Relaxed structures from a DFT study of an O vacancy near the interface of amorphous Al2O3 on amorphous InGaZn4O7

They can include metastable forms and reference structures, such as a clean host or a free molecule. Learned potentials proposed many of the starting structures, and made any amorphous part.

A periodic cell (Al52Ga11In11O154Zn44, charge +2), relaxed in r2SCAN:
272
Lattice="11 0 0 0 11 0 0 0 25.5228" pbc="T T T"
Zn 3.511 4.413 0.022
O 5.424 3.849 0.092
O 8.577 7.79 0.174
Zn 0.551 1.284 0.335
Ga 6.642 0.541 0.432
Al 10.691 4.614 0.449
Zn 5.101 8.694 0.362
Zn 2.234 7.073 0.495
Zn 10.522 7.94 0.501
O 7 9.765 0.54
In 7.587 5.87 0.677
O 3.225 8.915 0.798
Zn 8.572 2.348 1.365
O 2.971 5.606 1.439
O 6.002 7.232 1.408
O 3.811 2.016 1.521
O 10.358 1.584 1.864
O 7.718 4.03 2.04
O 6.81 1.405 2.053
O 0.891 7.64 2.118
In 7.735 8.496 2.108
In 5.655 3.228 2.23
O 10.822 4.528 2.23
Zn 4.455 6.55 2.371
Zn 1.366 5.727 2.635
O 8.686 6.638 2.575
Zn 2.375 8.989 2.67
O 1.654 10.779 2.765
Ga 3.016 1.035 2.913
Zn 10.721 10.916 2.853
O 9.52 9.391 2.964
Zn 0.303 2.785 3.196
O 4.862 4.909 3.307
Zn 10.474 7.716 3.549
In 8.931 4.838 3.639
O 3.773 7.932 3.621
O 6.914 9.608 3.638
O 4.348 0.055 3.715
Zn 6.285 0.638 3.789
O 2.151 2.47 3.778
O 5.452 2.536 4.348
Zn 5.257 8.948 4.44
O 1.958 5.483 4.484
Ga 8.617 10.03 4.604
O 10.175 3.366 4.739
In 3.433 3.856 4.66
O 10.272 0.173 4.82
Zn 5.731 5.769 4.824
O 0.915 8.407 4.858
O 9.961 6.311 5.053
Zn 2.598 7.329 5.096
O 7.636 0.466 5.318
O 7.554 5.036 5.272
Zn 0.907 10.304 5.438
Zn 4.263 0.567 5.596
O 6.338 7.406 5.572
In 0.379 4.82 5.762
O 8.91 8.647 5.788
Zn 9.416 1.61 5.891
Ga 8.116 6.874 5.907
O 4.652 4.676 6.095
O 2.443 0.25 6.195
In 6.432 3.248 6.166
O 4.999 9.784 6.182
In 10.731 7.908 6.615
O 1.853 3.582 6.665
O 3.272 7.726 6.859
Zn 6.602 10.822 6.869
O 5.362 1.471 6.984
Zn 1.526 1.673 7.004
O 8.186 2.471 7.131
Zn 5.369 8.167 7.242
O 0.77 9.5 7.431
Zn 2.908 9.62 7.383
O 0.602 6.151 7.453
O 10.719 1.482 7.583
O 8.762 6.904 7.727
Zn 4.69 5.141 7.976
O 6.246 4.04 8.217
Zn 2.361 6.806 8.258
O 6.743 9.616 8.386
Zn 4.243 1.179 8.527
Zn 9.712 2.867 8.515
Ga 1.991 3.84 8.52
O 5.612 6.773 8.553
Zn 0.055 10.84 8.625
Zn 7.006 2.348 8.767
Zn 7.307 5.627 8.842
O 2.606 2.138 8.929
Zn 10.266 5.72 8.957
O 3.875 10.302 8.96
In 8.334 8.512 9.132
O 3.141 5.105 9.159
O 8.803 4.473 9.318
O 0.404 3.98 9.404
O 9.521 10.133 9.683
O 5.687 1.388 9.903
O 2.431 7.681 9.918
Zn 5.709 10.213 10.048
O 8.57 2.034 10.057
O 1.189 10.937 10.233
O 10.482 7.133 10.262
O 7.551 7.083 10.431
Zn 5.541 7.29 10.416
In 2.866 9.597 10.717
Ga 8.584 0.369 10.82
In 2.146 1.67 10.956
Ga 8.463 3.673 11.07
Ga 1.112 7.232 11.088
Zn 3.483 5.101 11.201
Zn 0.422 4.361 11.349
O 4.782 8.842 11.305
O 7.168 10.39 11.344
Ga 5.458 2.442 11.361
O 6.648 3.863 11.385
Zn 10.795 9.962 11.374
O 3.781 3.179 11.692
Zn 9.026 6.934 11.727
O 9.632 4.929 11.81
O 3.408 0.326 11.94
O 4.963 6.104 11.947
O 1.218 8.806 12.044
O 1.705 5.702 12.06
O 9.816 0.43 12.174
O 0.81 2.657 12.177
O 9.385 8.661 12.612
Zn 6.506 5.294 12.767
O 8.565 2.686 12.894
Zn 4.675 7.763 13.003
Zn 7.709 9.53 12.985
O 5.649 1.609 13.132
Ga 10.28 1.961 13.137
Al 4.196 0.43 13.467
O 8.038 6.158 13.619
Zn 0.009 8.618 13.644
Zn 4.353 3.332 13.8
Zn 9.645 5.122 13.772
O 2.949 7.356 13.928
Al 1.867 5.93 14
Ga 7.179 2.408 14.052
O 0.15 6.715 14.13
O 6.358 8.191 14.133
Zn 1.662 2.633 14.214
O 0.381 1.161 14.336
O 2.789 4.347 14.257
O 4.223 9.806 14.28
O 10.739 3.745 14.407
O 6.208 4.014 14.355
O 7.124 10.605 14.564
O 3.439 1.461 14.676
Al 2.825 8.78 14.93
O 1.252 9.572 14.863
Al 7.611 7.205 14.993
Al 5.784 9.611 15.218
Al 0.364 10.956 15.541
O 8.093 1.862 15.62
O 9.114 7.808 15.804
Al 8.097 0.128 15.904
O 1.375 5.625 15.92
Al 10.883 6.792 15.934
O 9.683 10.382 15.856
Al 0.128 4.136 16.095
Al 5.879 4.618 16.108
O 4.348 5.656 16.058
O 4.636 3.191 16.233
Al 3.064 4.329 16.201
O 1.682 3.114 16.252
O 6.959 6.193 16.302
O 5.198 0.044 16.44
Al 4.171 1.493 16.351
O 9.859 5.457 16.485
O 3.155 8.255 16.576
O 6.438 8.852 16.687
Al 9.753 8.991 16.949
O 0.723 0.463 17.118
O 7.333 3.916 17.116
O 0.326 8.168 17.052
Al 8.502 2.59 17.23
O 10.252 3.047 17.192
Al 8.353 5.385 17.491
Al 3.582 6.474 17.49
O 7.673 0.05 17.644
Al 1.438 1.946 17.562
O 3.15 1.451 17.797
Al 1.919 8.623 17.84
Al 6.431 7.536 17.886
Al 6.022 10.335 17.912
O 3.078 4.734 17.974
O 5.07 6.574 18.462
O 7.733 6.615 18.647
O 9.451 9.438 18.628
O 2.441 7.178 18.653
O 8.978 1.879 18.824
O 2.321 10.031 18.814
O 1.173 2.927 19.01
O 9.152 4.583 19.04
O 5.85 8.926 19.033
Al 10.287 3.171 19.089
Al 8.961 0.147 19.173
Al 3.375 0.442 19.233
O 5.168 0.367 19.208
Al 2.57 4.15 19.541
Al 9.994 8.529 20.039
O 1.16 5.299 20.093
Al 5.234 6.064 20.121
O 0.73 8.445 20.076
O 10.696 0.254 20.234
Al 8.251 5.621 20.176
O 6.475 4.824 20.291
Al 1.972 7.008 20.336
O 3.903 2.971 20.418
Al 1.217 10.167 20.368
O 9.397 6.991 20.458
O 7.81 10.79 20.501
Al 4.986 8.749 20.574
Al 6.172 0.433 20.719
O 3.642 5.538 20.652
O 2.46 0.422 20.783
O 10.488 3.074 20.917
Al 5.588 3.45 20.888
O 3.285 8.348 20.993
O 5.848 7.313 21.205
O 6.406 2.037 21.266
Al 0.52 4.394 21.423
Al 10.72 1.449 21.621
O 9.535 9.168 21.634
O 5.276 10.139 21.561
O 2.156 3.83 22.076
O 8.537 5.537 22.055
O 1.829 6.658 22.145
Al 9.083 7.314 22.195
Al 8.429 10.475 22.215
Al 3.57 2.692 22.269
O 0.957 10.043 22.357
O 9.219 1.141 22.477
Al 3.258 5.438 22.489
Al 2.313 0.249 22.599
O 4.842 4.012 22.629
O 3.926 1.077 22.792
O 1.065 1.679 22.846
Al 2.992 8.094 22.775
O 7.675 7.926 23.023
O 6.896 0.189 23.091
O 10.88 4.636 23.083
O 4.23 6.822 23.144
Al 5.995 7.262 23.097
O 10.488 7.474 23.283
Al 5.101 10.582 23.337
Al 7.833 1.673 23.446
O 7.565 3.424 23.401
Al 8.992 4.562 23.409
Al 10.653 9.301 23.406
O 3.282 9.807 23.473
Al 0.882 6.412 23.747
Al 1.429 3.393 23.807
O 9.036 9.943 23.888
Al 6.057 4.222 24.003
O 2.286 5.149 24.09
O 5.749 8.871 24.054
O 6.535 5.884 24.201
O 1.98 7.862 24.266
O 3.075 2.814 24.371
Al 7.731 8.934 24.539
O 5.036 0.447 25.037
Al 2.153 9.603 25.017
O 0.337 9.535 25.117
O 7.995 1.538 25.204
O 9.102 4.732 25.179
O 2.163 0.412 25.28
O 0.489 3.179 25.303
Al 3.61 1.447 25.361
O 0.351 6.166 25.48

A periodic cell (Al52Ga11In11O154Zn44, charge +2), relaxed in r2SCAN:
272
Lattice="11 0 0 0 11 0 0 0 25.5228" pbc="T T T"
O 2.18 0.358 0.01
Al 3.624 1.385 0.056
Zn 3.573 4.421 0.071
Zn 0.55 1.343 0.244
O 5.526 3.924 0.164
O 8.579 7.793 0.159
Al 10.673 4.606 0.367
Zn 2.23 7.015 0.418
Zn 5.1 8.67 0.357
Ga 6.64 0.522 0.509
Zn 10.522 7.94 0.465
O 6.998 9.749 0.557
In 7.564 5.835 0.666
O 3.221 8.877 0.791
Zn 8.62 2.302 1.425
O 2.994 5.628 1.445
O 6.008 7.223 1.397
O 3.971 1.892 1.711
O 10.42 1.563 1.852
O 6.88 1.368 2.12
O 7.776 3.983 2.058
O 0.893 7.625 2.09
In 7.752 8.466 2.11
O 10.857 4.492 2.154
In 5.723 3.21 2.28
Zn 4.482 6.535 2.382
O 8.673 6.596 2.538
Zn 1.367 5.707 2.603
Zn 2.401 8.912 2.651
Zn 10.723 10.898 2.804
O 9.557 9.354 2.953
O 1.687 10.689 3.049
Ga 3.07 0.967 3.058
Zn 0.342 2.786 3.178
O 4.888 4.893 3.322
Zn 10.514 7.692 3.542
In 8.957 4.827 3.635
O 3.815 7.91 3.638
O 6.966 9.582 3.654
O 2.171 2.434 3.818
O 4.414 10.987 3.829
Zn 6.324 0.624 3.856
O 5.503 2.521 4.383
O 1.973 5.463 4.459
Zn 5.294 8.944 4.463
Ga 8.665 10.004 4.608
O 10.212 3.367 4.715
In 3.454 3.845 4.664
O 10.306 0.152 4.798
Zn 5.756 5.759 4.837
O 0.964 8.38 4.857
O 9.983 6.312 5.023
Zn 2.642 7.291 5.102
Zn 1.075 10.328 5.154
O 7.584 5.024 5.277
O 7.684 0.425 5.359
O 6.369 7.387 5.588
Zn 4.313 0.509 5.705
In 0.397 4.819 5.752
O 8.946 8.635 5.814
Zn 9.443 1.566 5.898
Ga 8.149 6.86 5.917
O 4.665 4.667 6.102
O 2.459 0.212 6.207
In 6.466 3.247 6.175
O 5.07 9.745 6.229
In 10.788 7.945 6.599
O 1.855 3.555 6.657
O 3.287 7.697 6.869
Zn 6.668 10.772 6.911
O 5.426 1.445 7.038
Zn 1.516 1.639 6.972
O 8.222 2.471 7.124
Zn 5.37 8.129 7.263
O 0.604 6.148 7.438
Zn 2.848 9.576 7.431
O 0.823 9.426 7.55
O 10.727 1.456 7.59
O 8.758 6.867 7.739
Zn 4.695 5.114 7.985
O 6.257 4.018 8.223
Zn 2.356 6.792 8.267
O 6.79 9.597 8.442
Zn 4.247 1.141 8.541
Zn 9.717 2.854 8.511
Ga 1.994 3.807 8.509
O 5.604 6.746 8.575
Zn 0.065 10.818 8.626
Zn 7.005 2.304 8.744
Zn 7.31 5.615 8.839
O 2.618 2.115 8.931
Zn 10.261 5.714 8.928
O 3.884 10.264 8.97
In 8.386 8.479 9.149
O 3.134 5.08 9.153
O 8.808 4.461 9.315
O 0.407 3.964 9.393
O 9.531 10.128 9.711
O 5.691 1.362 9.907
O 2.449 7.643 9.945
O 8.565 2.018 10.05
Zn 5.727 10.19 10.066
O 10.46 7.131 10.247
O 1.202 10.929 10.242
O 7.546 7.068 10.441
Zn 5.545 7.286 10.43
In 2.871 9.577 10.726
Ga 8.581 0.363 10.835
In 2.153 1.658 10.956
Ga 8.461 3.663 11.052
Ga 1.088 7.228 11.078
Zn 3.466 5.112 11.175
Ga 5.465 2.429 11.345
Zn 0.42 4.341 11.332
O 4.785 8.831 11.337
O 6.645 3.855 11.376
Zn 10.809 9.985 11.382
O 7.156 10.412 11.387
O 3.788 3.179 11.684
Zn 9.015 6.924 11.733
O 9.636 4.915 11.797
O 3.405 0.311 11.95
O 4.943 6.092 11.958
O 1.202 8.796 12.045
O 1.683 5.698 12.056
O 9.816 0.435 12.191
O 0.825 2.649 12.188
O 9.36 8.651 12.627
Zn 6.495 5.279 12.748
O 8.555 2.685 12.878
Zn 4.662 7.742 13.025
Zn 7.698 9.529 13.004
O 5.654 1.587 13.109
Ga 10.275 1.973 13.151
Al 4.211 0.42 13.464
O 8.025 6.149 13.584
Zn 10.988 8.616 13.64
Zn 4.324 3.352 13.726
Zn 9.633 5.111 13.75
O 2.922 7.358 13.936
Ga 7.162 2.402 14.02
Al 1.835 5.934 13.981
O 0.115 6.71 14.119
Zn 1.664 2.619 14.199
O 2.776 4.357 14.249
O 6.326 8.167 14.191
O 6.166 3.987 14.344
O 4.207 9.812 14.32
O 0.373 1.154 14.351
O 10.705 3.715 14.388
O 7.088 10.594 14.58
O 3.456 1.486 14.652
Al 2.8 8.779 14.942
O 1.223 9.561 14.875
Al 7.601 7.162 14.98
Al 5.767 9.596 15.258
Al 0.332 10.942 15.547
O 8.079 1.879 15.595
O 9.086 7.787 15.807
O 9.649 10.366 15.848
Al 8.082 0.146 15.884
O 1.333 5.61 15.893
Al 10.842 6.776 15.928
O 4.346 5.681 16.042
Al 0.089 4.11 16.075
Al 5.846 4.608 16.086
O 1.66 3.111 16.231
Al 3.029 4.365 16.168
O 6.992 6.083 16.241
Al 4.149 1.509 16.329
O 4.612 3.208 16.294
O 5.187 0.067 16.473
O 9.822 5.423 16.46
O 3.113 8.251 16.593
O 6.444 8.885 16.751
Al 9.711 8.979 16.951
O 0.667 0.449 17.134
O 0.281 8.149 17.066
Al 8.47 2.555 17.238
O 10.213 3.016 17.182
O 7.247 3.854 17.219
Al 1.396 1.94 17.534
Al 8.303 5.377 17.459
Al 3.581 6.527 17.468
O 7.673 0.153 17.637
O 3.108 1.431 17.755
O 3.037 4.804 17.916
Al 1.865 8.608 17.877
Al 6.411 7.643 18.009
Al 6.035 10.423 17.951
O 5.047 6.649 18.491
O 7.737 6.66 18.608
O 9.399 9.473 18.625
O 2.433 7.177 18.669
O 2.329 10.029 18.811
O 8.925 1.944 18.886
O 1.135 2.962 18.95
O 9.146 4.619 19.019
Al 10.272 3.207 19.099
O 5.849 9.025 19.103
Al 8.973 0.199 19.192
Al 3.363 0.438 19.189
O 5.184 0.487 19.241
Al 2.469 4.21 19.439
Al 5.637 3.247 19.905
O 6.428 4.767 20.047
O 0.728 8.472 20.036
Al 9.995 8.565 20.023
O 3.884 3.112 20.052
O 1.131 5.295 20.096
Al 8.26 5.672 20.133
Al 5.182 6.028 20.138
O 10.683 0.286 20.222
Al 2.009 6.978 20.362
O 9.395 7.03 20.443
Al 1.221 10.185 20.373
O 7.77 10.931 20.505
Al 4.957 8.735 20.612
O 2.463 0.483 20.743
O 3.579 5.602 20.664
Al 6.125 0.464 20.882
O 10.53 3.072 20.926
O 3.255 8.379 21.009
O 5.886 2.175 21.202
O 5.84 7.28 21.191
Al 0.601 4.361 21.463
Al 10.743 1.458 21.648
O 9.493 9.227 21.595
O 5.213 10.132 21.601
Al 4.04 2.72 21.901
O 8.404 5.579 21.991
O 2.252 3.722 22.057
O 1.821 6.658 22.155
Al 9.045 7.345 22.17
Al 8.415 10.541 22.191
O 0.948 10.091 22.308
O 9.23 1.18 22.494
Al 3.298 5.393 22.549
Al 2.33 0.34 22.56
O 3.914 1.197 22.776
O 4.707 4.139 22.802
Al 2.951 8.111 22.786
O 6.832 0.372 22.927
O 1.052 1.643 22.92
O 10.807 4.81 22.983
O 7.647 7.96 23.005
Al 5.978 7.274 23.103
O 4.21 6.881 23.167
Al 8.95 4.617 23.341
O 10.45 7.535 23.251
O 7.552 3.417 23.382
Al 10.628 9.35 23.377
Al 5.046 10.628 23.376
Al 7.898 1.698 23.542
O 3.236 9.886 23.491
Al 0.814 6.385 23.686
Al 1.627 3.286 23.823
O 8.97 9.995 23.858
Al 6.038 4.247 23.996
O 5.748 8.931 24.048
O 2.266 5.109 24.086
O 6.542 5.911 24.186
O 1.932 7.891 24.253
Al 7.725 8.928 24.545
O 3.032 2.774 24.764
Al 2.125 9.61 25.041
O 5.053 0.463 25.063
O 0.39 3.175 25.142
O 9.073 4.765 25.119
O 0.299 9.584 25.081
O 8.01 1.493 25.263
O 0.331 6.174 25.439

A periodic cell (Al52Ga11In11O154Zn44, charge +2), relaxed in r2SCAN:
272
Lattice="11 0 0 0 11 0 0 0 25.5228" pbc="T T T"
Zn 3.482 4.414 0.028
O 5.412 3.913 0.092
O 8.563 7.775 0.156
Zn 0.546 1.285 0.294
Ga 6.635 0.545 0.368
Zn 5.09 8.699 0.369
Al 10.68 4.624 0.453
Zn 2.206 7.076 0.502
Zn 10.503 7.937 0.522
O 7.01 9.771 0.518
In 7.573 5.875 0.685
O 3.209 8.916 0.793
Zn 8.536 2.369 1.208
O 3.785 2.015 1.444
O 2.948 5.609 1.441
O 5.989 7.242 1.415
O 10.317 1.591 1.794
O 6.809 1.408 1.995
O 7.713 4.037 2.007
O 0.877 7.642 2.126
In 7.726 8.505 2.093
In 5.656 3.228 2.2
O 10.805 4.538 2.232
Zn 4.435 6.554 2.368
Zn 1.352 5.731 2.648
O 8.676 6.648 2.578
O 1.636 10.809 2.64
Zn 2.356 9.01 2.665
Zn 10.705 10.933 2.814
Ga 3.002 1.051 2.854
O 9.511 9.401 2.937
Zn 0.275 2.773 3.158
O 4.851 4.907 3.287
In 8.925 4.829 3.622
Zn 10.455 7.725 3.557
O 3.752 7.943 3.612
O 6.898 9.621 3.614
O 4.32 0.075 3.684
Zn 6.272 0.644 3.743
O 2.138 2.479 3.732
O 5.465 2.537 4.309
Zn 5.259 8.932 4.424
O 1.955 5.482 4.489
In 3.428 3.848 4.636
Ga 8.606 10.04 4.578
O 10.17 3.352 4.724
O 10.268 0.181 4.788
Zn 5.726 5.754 4.807
O 0.899 8.411 4.862
O 9.961 6.295 5.048
Zn 2.584 7.338 5.092
O 7.63 0.475 5.289
O 7.55 5.031 5.255
Zn 0.86 10.298 5.471
Zn 4.236 0.541 5.573
O 6.324 7.397 5.551
O 8.908 8.639 5.739
In 0.375 4.802 5.758
Zn 9.409 1.614 5.87
Ga 8.105 6.872 5.883
In 6.426 3.232 6.149
O 4.648 4.658 6.078
O 2.422 0.228 6.198
O 5.008 9.783 6.156
In 10.711 7.883 6.618
O 1.847 3.567 6.667
Zn 6.596 10.836 6.844
O 3.259 7.733 6.856
O 5.333 1.469 6.956
Zn 1.527 1.661 7.018
O 8.175 2.454 7.122
Zn 5.352 8.173 7.226
O 0.735 9.487 7.438
Zn 2.872 9.613 7.405
O 0.601 6.132 7.456
O 10.714 1.465 7.579
O 8.764 6.92 7.703
Zn 4.698 5.141 7.956
O 6.254 4.041 8.199
Zn 2.36 6.797 8.255
O 6.742 9.645 8.377
Zn 4.245 1.166 8.519
Zn 9.707 2.849 8.505
Ga 2.002 3.832 8.523
O 5.619 6.777 8.529
Zn 0.047 10.834 8.646
Zn 7.001 2.35 8.77
Zn 7.321 5.623 8.825
O 2.607 2.126 8.932
Zn 10.292 5.694 8.977
O 3.868 10.295 8.959
O 3.154 5.103 9.149
In 8.324 8.526 9.107
O 8.814 4.463 9.305
O 0.428 3.963 9.432
O 9.527 10.115 9.707
O 5.679 1.39 9.909
O 2.443 7.684 9.912
O 8.575 2.018 10.036
Zn 5.724 10.225 10.054
O 1.19 10.923 10.249
O 10.505 7.113 10.27
O 7.561 7.084 10.402
Zn 5.544 7.287 10.394
In 2.876 9.593 10.731
Ga 8.6 0.37 10.838
In 2.142 1.665 10.963
Ga 8.47 3.655 11.066
Ga 1.136 7.219 11.09
Zn 3.504 5.106 11.198
O 4.807 8.848 11.293
Ga 5.442 2.454 11.365
O 6.645 3.868 11.357
Zn 0.468 4.353 11.376
Zn 10.803 9.933 11.407
O 7.186 10.383 11.358
O 3.766 3.186 11.698
Zn 9.027 6.924 11.697
O 9.663 4.901 11.798
O 4.986 6.115 11.938
O 3.396 0.319 11.959
O 1.745 5.713 12.082
O 1.224 8.778 12.069
O 9.837 0.413 12.19
O 0.826 2.646 12.223
O 9.416 8.624 12.644
O 8.524 2.62 12.808
Zn 6.524 5.29 12.757
Zn 4.753 7.787 13.002
Zn 7.744 9.514 12.989
O 5.609 1.628 13.146
Ga 10.256 1.965 13.153
Al 4.191 0.436 13.483
O 8.076 6.176 13.557
Zn 9.729 5.207 13.743
Zn 0.029 8.524 13.688
Zn 4.351 3.341 13.86
O 3.029 7.413 13.905
Ga 7.172 2.428 14.02
Al 1.986 5.984 14.048
Zn 1.667 2.602 14.221
O 0.22 6.613 14.23
O 6.375 8.152 14.218
O 6.211 4.024 14.338
O 2.742 4.323 14.283
O 4.276 9.825 14.294
O 0.342 1.173 14.39
O 10.568 3.655 14.395
O 7.13 10.582 14.543
O 3.37 1.413 14.707
Al 2.87 8.815 14.936
O 1.265 9.549 14.856
Al 7.672 7.148 14.993
Al 5.82 9.598 15.262
Al 0.384 10.925 15.548
O 8.064 1.887 15.554
Al 8.141 0.158 15.816
O 9.156 7.729 15.843
O 9.695 10.358 15.873
O 1.77 5.917 16.004
Al 10.81 3.795 16.108
Al 5.884 4.582 16.116
O 4.403 5.643 16.071
Al 0.102 6.691 16.074
O 4.578 3.181 16.165
Al 2.997 4.39 16.213
O 7.079 6.04 16.229
O 1.52 3.191 16.303
Al 4.143 1.488 16.36
O 5.19 0.056 16.476
O 10.019 5.348 16.579
O 3.222 8.369 16.599
O 6.582 8.941 16.758
Al 9.76 8.947 16.95
O 0.819 0.431 17.11
O 0.363 8.192 17.107
O 7.25 3.81 17.218
O 10.01 2.785 17.259
Al 8.231 2.316 17.403
Al 3.528 6.504 17.42
Al 8.337 5.301 17.484
O 7.673 0.361 17.574
Al 1.451 1.944 17.601
O 3.169 1.522 17.849
Al 1.979 8.717 17.868
Al 6.064 10.469 17.949
O 3.111 4.72 17.999
Al 6.428 7.649 17.986
O 5.035 6.668 18.448
O 7.691 6.59 18.618
O 2.437 7.219 18.64
O 9.409 9.505 18.617
O 2.41 10.097 18.898
O 1.107 2.942 19.015
O 8.838 1.916 19.111
Al 10.192 3.145 19.136
O 9.151 4.608 19.053
O 5.843 9.038 19.055
Al 9.036 0.186 19.328
O 5.242 0.504 19.272
Al 3.428 0.569 19.339
Al 2.549 4.18 19.551
Al 9.996 8.584 20.023
O 1.14 5.332 20.077
Al 5.213 6.037 20.071
O 0.73 8.5 20.066
Al 8.241 5.654 20.162
O 10.713 0.281 20.266
O 6.464 4.802 20.3
Al 1.94 7.039 20.314
O 9.355 7.059 20.413
Al 1.266 10.199 20.421
O 3.957 2.89 20.474
O 7.794 10.741 20.534
O 3.637 5.49 20.631
Al 4.934 8.746 20.554
Al 6.188 0.417 20.829
O 2.455 0.49 20.867
O 10.469 3.107 20.959
Al 5.617 3.433 20.974
O 3.246 8.338 20.988
O 5.819 7.308 21.156
Al 0.509 4.431 21.417
O 6.459 2.027 21.496
O 9.57 9.197 21.641
O 5.185 10.137 21.552
Al 10.681 1.486 21.667
O 2.145 3.833 22.047
O 8.567 5.582 22.03
O 1.811 6.653 22.127
Al 9.084 7.354 22.166
Al 3.553 2.69 22.312
Al 8.425 10.446 22.264
O 9.144 1.151 22.442
O 0.954 10.061 22.393
Al 3.246 5.435 22.47
O 4.83 4.027 22.649
Al 2.275 0.28 22.701
Al 2.975 8.078 22.77
O 3.912 1.08 22.879
O 1.009 1.713 22.89
O 7.659 7.986 22.96
O 6.855 0.105 23.052
O 10.882 4.668 23.088
O 4.224 6.815 23.111
Al 5.987 7.277 23.061
Al 7.636 1.748 23.214
O 7.537 3.527 23.347
O 10.476 7.479 23.274
Al 8.986 4.602 23.4
Al 10.655 9.298 23.427
Al 5.062 10.518 23.351
O 3.278 9.773 23.47
Al 0.865 6.409 23.742
Al 1.402 3.424 23.802
O 9.045 9.939 23.915
Al 6.048 4.287 24.011
O 2.275 5.157 24.074
O 5.732 8.842 24.056
O 6.546 5.941 24.188
O 3.06 2.842 24.343
O 1.967 7.849 24.258
Al 7.72 8.928 24.531
O 5.002 0.372 25.046
O 7.84 1.622 25.039
Al 2.144 9.581 25.007
O 2.135 0.414 25.133
O 0.333 9.518 25.138
O 9.094 4.731 25.176
Al 3.603 1.433 25.277
O 0.498 3.203 25.316
O 0.337 6.174 25.479
